Relaxed structures: R-3m PdCoO2(0001) on P-6m2 WN(0001)

1 cell of PdCoO2(0001) on 1 of WN(0001), with [11-20] along [11-20]; the film is strained by +1.0% and +1.0% in the plane and −0.2% along its normal. The learned potential PET-MAD placed the film on the substrate, for up to three pairs of terminations. DFT then relaxed up to 6 Å on each side of the interface, with the rest of the substrate held and the rest of the film rigid, and the same atoms of each slab alone.

The interface (2 Co, 4 N, 4 O, 2 Pd and 4 W atoms), relaxed in r2SCAN+rVV10:
16
Lattice="2.8449 0 0 -1.4224 2.4637 0 0 0 35.84" pbc="T T F"
N 0.006 1.647 7.112
W 0.005 0.004 8.241
N 0.002 1.645 9.778
W 0.001 0.002 11.149
N 0.002 1.643 12.586
W -1.413 2.459 14.03
N 0.025 1.627 15.452
W -1.41 2.455 16.88
Pd 0.009 1.634 18.98
O -0.003 1.633 21.09
Co 1.418 0.812 22.043
O 1.419 2.454 22.988
Pd 1.418 2.455 24.984
O 1.417 2.459 26.948
Co -0.007 1.64 27.921
O 1.417 0.819 28.774

The strained slab of R-3m PdCoO2(0001) alone (2 Co, 4 O and 2 Pd atoms), relaxed in r2SCAN+rVV10:
8
Lattice="2.8449 0 0 -1.4224 2.4637 0 0 0 23.04" pbc="T T F"
Pd 0.001 1.634 6.659
O -0.006 1.626 8.697
Co 1.416 0.805 9.643
O 1.416 2.447 10.593
Pd 1.415 2.448 12.59
O 1.414 2.451 14.554
Co -0.01 1.632 15.527
O 1.414 0.811 16.381

The interface (2 Co, 4 N, 4 O, 2 Pd and 4 W atoms), relaxed in r2SCAN+rVV10:
16
Lattice="2.8449 0 0 -1.4224 2.4637 0 0 0 35.84" pbc="T T F"
N 0.006 1.647 7.084
W 0.005 0.004 8.213
N 0.002 1.645 9.751
W 0.001 0.002 11.122
N -0.002 1.647 12.56
W 0.002 0.002 13.999
N 0.003 1.643 15.432
W 0 0.002 16.894
O 0.002 0 18.907
Co 1.425 0.821 19.905
O 0.002 1.642 20.842
Pd 0.003 1.641 22.845
O 0.005 1.64 24.835
Co -1.418 2.461 25.779
O 1.427 0.819 26.708
Pd 1.423 0.835 28.765

The strained slab of R-3m PdCoO2(0001) alone (2 Co, 4 O and 2 Pd atoms), relaxed in r2SCAN+rVV10:
8
Lattice="2.8449 0 0 -1.4224 2.4637 0 0 0 23.04" pbc="T T F"
O -1.415 2.463 6.635
Co 1.43 0.82 7.505
O 0.008 1.641 8.477
Pd 0.009 1.641 10.455
O 0.01 1.637 12.453
Co -1.413 2.458 13.397
O 1.432 0.817 14.325
Pd 1.428 0.833 16.383
